Relaxed structures: I4/mmm MoSi2(110) on R-3m NaYS2(0001)

3 cells of MoSi2(110) on 4 of NaYS2(0001), with [3-31] along [1-210]; the film is strained by +1.3% and +1.1% in the plane and −0.2% along its normal. The learned potential PET-MAD placed the film on the substrate, for up to three pairs of terminations. DFT then relaxed up to 6 Å on each side of the interface, with the rest of the substrate held and the rest of the film rigid, and the same atoms of each slab alone.

The interface (18 Mo, 12 Na, 24 S, 36 Si and 12 Y atoms), relaxed in r2SCAN+rVV10:
102
Lattice="-7.9174 0 0 3.9587 -6.8567 0 0 0 46.08" pbc="T T F"
Na -2.009 -3.445 6.718
Na -3.988 -0.017 6.718
S -3.95 -4.564 8.128
S -0.016 -4.58 8.067
S -1.995 -1.152 8.067
S -5.93 -1.136 8.128
Y -2.002 -5.727 9.646
Y 1.997 -5.706 9.579
Y -3.981 -2.298 9.646
Y 0.018 -2.277 9.579
S 0.021 -6.843 11.121
S -1.959 -3.414 11.121
S 1.956 -3.441 11.123
S -0.023 -0.012 11.123
Na -3.959 -4.571 12.898
Na 0 -4.571 12.898
Na -5.938 -1.143 12.898
Na -1.979 -1.143 12.898
S -1.979 -5.714 14.661
S 1.979 -5.714 14.661
S -3.959 -2.286 14.661
S 0 -2.286 14.661
Y -1.979 -3.428 16.176
Y 1.979 -3.428 16.176
Y -3.959 0 16.176
Y 0 0 16.176
S -3.959 -4.571 17.691
S 0 -4.571 17.691
S -5.938 -1.143 17.691
S -1.979 -1.143 17.691
Na -1.979 -5.714 19.454
Na 1.979 -5.714 19.454
Na -3.959 -2.286 19.454
Na 0 -2.286 19.454
S -3.952 -6.856 21.207
S -5.924 -3.422 21.203
S -1.991 -3.434 21.22
S -3.969 -0.011 21.221
Y -3.982 -4.59 22.737
Y 0.028 -4.557 22.71
Y -5.965 -1.157 22.739
Y -1.962 -1.135 22.715
S -1.974 -5.713 24.226
S 1.994 -5.717 24.223
S 0.002 -2.274 24.227
S -3.994 -2.306 24.263
Na 0.021 -6.841 25.546
Na -1.964 -3.426 25.548
Si 1.647 -5.104 28.147
Si 0.44 -2.836 28.146
Si -3.522 -5.115 28.182
Si -6.268 -0.539 28.173
Mo -0.938 -5.115 28.291
Mo -4.864 -2.812 28.253
Si -2.276 -2.821 28.297
Si -3.526 -0.533 28.292
Mo -0.948 -0.546 28.268
Si 2.383 -6.268 30.408
Si -0.29 -6.228 30.438
Si -4.247 -3.951 30.406
Si -1.574 -3.994 30.439
Mo 1.052 -3.966 30.444
Si -5.54 -1.702 30.405
Si -0.28 -1.665 30.408
Mo -2.915 -6.255 30.455
Mo -2.912 -1.683 30.48
Si -3.568 -5.123 32.686
Mo -0.931 -5.11 32.694
Si 1.704 -5.098 32.684
Mo -4.892 -2.825 32.688
Si -2.255 -2.816 32.701
Si 0.395 -2.836 32.686
Si -6.217 -0.53 32.687
Si -3.567 -0.549 32.701
Mo -0.932 -0.54 32.688
Mo -2.91 -6.255 34.937
Si 2.372 -6.273 34.938
Si -0.28 -6.233 34.938
Si -1.587 -3.987 34.938
Mo 1.048 -3.969 34.937
Si -4.238 -3.947 34.938
Si -5.546 -1.702 34.938
Mo -2.91 -1.684 34.937
Si -0.28 -1.662 34.938
Si -3.563 -5.122 37.192
Mo -0.93 -5.11 37.151
Si 1.7 -5.095 37.194
Mo -4.889 -2.825 37.151
Si -2.259 -2.809 37.194
Si 0.395 -2.837 37.192
Si -3.563 -0.551 37.192
Si -6.218 -0.523 37.194
Mo -0.93 -0.539 37.151
Mo -2.908 -6.248 39.323
Mo 1.051 -3.962 39.323
Mo -2.908 -1.677 39.323
Si 2.38 -6.268 39.409
Si -0.278 -6.23 39.411
Si -1.578 -3.982 39.409
Si -4.237 -3.945 39.411
Si -5.537 -1.696 39.409
Si -0.278 -1.659 39.411

The strained slab of I4/mmm MoSi2(110) alone (18 Mo and 36 Si atoms), relaxed in r2SCAN+rVV10:
54
Lattice="-7.9174 0 0 3.9587 -6.8567 0 0 0 25.6" pbc="T T F"
Si -3.526 -5.107 7.174
Si 1.657 -5.118 7.174
Si -2.301 -2.832 7.174
Si 0.433 -2.821 7.174
Si -6.26 -0.547 7.174
Si -3.526 -0.536 7.174
Mo -0.934 -5.112 7.262
Mo -4.893 -2.827 7.262
Mo -0.934 -0.541 7.262
Mo -2.914 -6.255 9.438
Si 2.379 -6.274 9.397
Si -0.29 -6.237 9.397
Si -4.248 -3.951 9.397
Si -1.58 -3.988 9.397
Mo 1.045 -3.97 9.438
Si -5.538 -1.703 9.397
Mo -2.914 -1.684 9.438
Si -0.29 -1.666 9.397
Si -3.569 -5.123 11.667
Mo -0.935 -5.113 11.671
Si 1.7 -5.103 11.666
Mo -4.894 -2.827 11.671
Si -2.259 -2.817 11.666
Si 0.389 -2.837 11.667
Si -3.569 -0.552 11.667
Si -6.218 -0.532 11.666
Mo -0.935 -0.541 11.671
Mo -2.914 -6.257 13.916
Si 2.368 -6.275 13.917
Si -0.283 -6.235 13.916
Si -1.59 -3.989 13.917
Mo 1.045 -3.971 13.916
Si -4.242 -3.95 13.916
Si -5.549 -1.704 13.917
Mo -2.914 -1.686 13.916
Si -0.283 -1.664 13.916
Mo -0.933 -5.112 16.13
Mo -4.892 -2.827 16.13
Mo -0.933 -0.541 16.13
Si -3.567 -5.125 16.171
Si 1.696 -5.097 16.173
Si -2.262 -2.811 16.173
Si 0.392 -2.839 16.171
Si -3.567 -0.553 16.171
Si -6.221 -0.526 16.173
Mo -2.911 -6.25 18.302
Mo 1.048 -3.964 18.302
Mo -2.911 -1.679 18.302
Si 2.377 -6.27 18.388
Si -0.282 -6.232 18.389
Si -1.582 -3.984 18.388
Si -4.24 -3.947 18.389
Si -5.54 -1.699 18.388
Si -0.282 -1.661 18.389
